Relaxed surfaces of Hf5Al2C3 (R-3m)

Miller indices refer to the conventional cell with roughly a = 3.3 Å, c = 51.2 Å. A slab's termination, or an adsorbate's site, needn't be the most stable one. Unless it was free, the lattice is the bulk crystal's, which may come from another functional.

A (0001) slab (2 Al, 3 C and 5 Hf atoms), relaxed in r2SCAN with the first 4 atoms held:
10
Lattice="3.2752 0 0 -1.6376 2.8364 0 0 0 29.6443" pbc="T T F"
Al 0 0 12.324
Hf 1.638 0.945 14.671
C 0 1.891 15.848
Hf 0 0 17.234
Hf 0 0 7.491
C 0 1.891 8.737
Hf 1.638 0.945 9.994
C 1.638 0.945 18.605
Hf 0 1.891 19.801
Al 0 0 22.079

A (01-12) slab (8 Al, 12 C and 20 Hf atoms), relaxed in r2SCAN:
40
Lattice="3.2752 0 0 0 17.0765 0 0 0 28.0075" pbc="T T F"
Al 0 4.821 8.077
Hf 1.638 2.398 8.319
Hf 1.638 7.107 8.85
C 0 1.109 8.965
C 0 8.3 9.756
Hf 1.638 16.78 9.892
Al 1.638 4.553 10.402
C 0 15.279 10.537
Hf 1.638 9.37 10.897
Hf 0 2.172 11.019
Hf 1.638 14.03 11.348
Hf 0 6.748 11.515
C 1.638 0.827 11.813
Al 0 11.569 12.169
C 1.638 7.92 12.597
Hf 0 16.46 12.613
Al 0 4.248 13.186
C 1.638 14.967 13.368
Hf 0 9.032 13.674
Hf 1.638 1.809 13.828
Hf 0 13.697 14.18
Hf 1.638 6.474 14.334
C 0 0.54 14.639
Al 1.638 11.258 14.821
C 0 7.586 15.411
Hf 1.638 16.123 15.395
Al 1.638 3.937 15.839
C 0 14.679 16.195
Hf 1.638 8.758 16.492
Hf 0 1.476 16.659
Hf 1.638 13.334 16.988
Hf 0 6.136 17.11
C 1.638 0.227 17.47
Al 0 10.953 17.605
Hf 0 15.802 18.116
C 1.638 7.206 18.251
C 1.638 14.397 19.042
Hf 0 8.399 19.158
Hf 0 13.108 19.689
Al 1.638 10.685 19.931

A (01-15) slab (8 Al, 12 C and 20 Hf atoms), relaxed in r2SCAN with the first 19 atoms held:
40
Lattice="3.2752 0 0 1.6376 17.6176 0 0 0 27.224" pbc="T T F"
Hf 1.638 8.616 11.527
Hf 1.638 16.095 11.647
Hf 3.275 5.957 11.768
C 3.275 14.507 12.186
Hf 1.638 13.119 12.781
Al 3.275 3.208 12.965
C 1.638 6.906 13.013
Al 3.275 10.604 13.062
Hf 1.638 0.693 13.246
C 1.638 16.923 13.841
Hf 3.275 7.855 14.259
Hf 3.275 15.334 14.38
Hf 1.638 5.196 14.5
C 1.638 13.745 14.919
Hf 3.275 12.358 15.513
Al 1.638 2.447 15.697
C 3.275 6.145 15.746
Al 1.638 9.843 15.794
Hf 1.638 17.55 15.978
Hf 1.638 2.127 7.896
Al 3.275 4.545 8.027
C 3.275 0.749 8.324
Hf 3.275 16.844 9.021
Hf 1.638 6.675 9.149
C 1.638 15.256 9.431
Hf 3.275 13.903 10.042
Al 1.638 3.938 10.311
C 3.275 7.645 10.253
Hf 3.275 1.482 10.519
Al 1.638 11.364 10.58
C 1.638 0.034 11.101
C 3.275 16.176 16.595
Hf 1.638 7.131 16.966
Hf 1.638 14.592 17.002
Hf 3.275 4.477 17.225
C 3.275 13.048 17.711
Al 3.275 9.237 18.215
Hf 1.638 11.673 18.15
C 1.638 5.38 18.561
Hf 3.275 6.469 19.476

A (10-11) slab (8 Al, 12 C and 20 Hf atoms), relaxed in r2SCAN with the first 18 atoms held:
40
Lattice="3.2752 0 0 -1.6376 16.9978 0 0 0 28.6319" pbc="T T F"
Hf 1.638 9.877 11.821
Al 1.638 5.061 12.09
Hf 1.638 0.158 12.363
Al 0 12.253 12.636
Hf 0 7.437 12.904
Hf 0 2.77 13.164
C 1.638 15.824 13.384
C 1.638 8.736 13.779
C 1.638 1.647 14.174
Hf 0 14.702 14.393
Hf 0 10.034 14.653
Al 0 5.218 14.922
Hf 0 0.316 15.195
Al 1.638 12.411 15.468
Hf 1.638 7.594 15.736
Hf 1.638 2.927 15.996
C 0 15.982 16.216
C 0 8.893 16.611
Hf 0 2.491 7.761
C 1.638 1.299 8.436
Al 0 4.958 9.538
Hf 0 0.05 9.634
Hf 1.638 7.292 10.181
Hf 1.638 2.652 10.364
C 0 15.671 10.512
C 0 8.618 10.879
C 0 1.451 11.357
Hf 1.638 14.572 11.521
C 0 1.759 16.999
Hf 1.638 14.809 17.227
Al 1.638 5.411 17.516
Hf 1.638 10.214 17.489
Hf 1.638 0.439 17.911
Al 0 12.564 18.224
Hf 0 7.741 18.527
C 1.638 16.195 19.069
C 1.638 8.978 19.477
Hf 0 15.043 19.924
Hf 0 10.306 20.18
Al 1.638 12.685 20.559
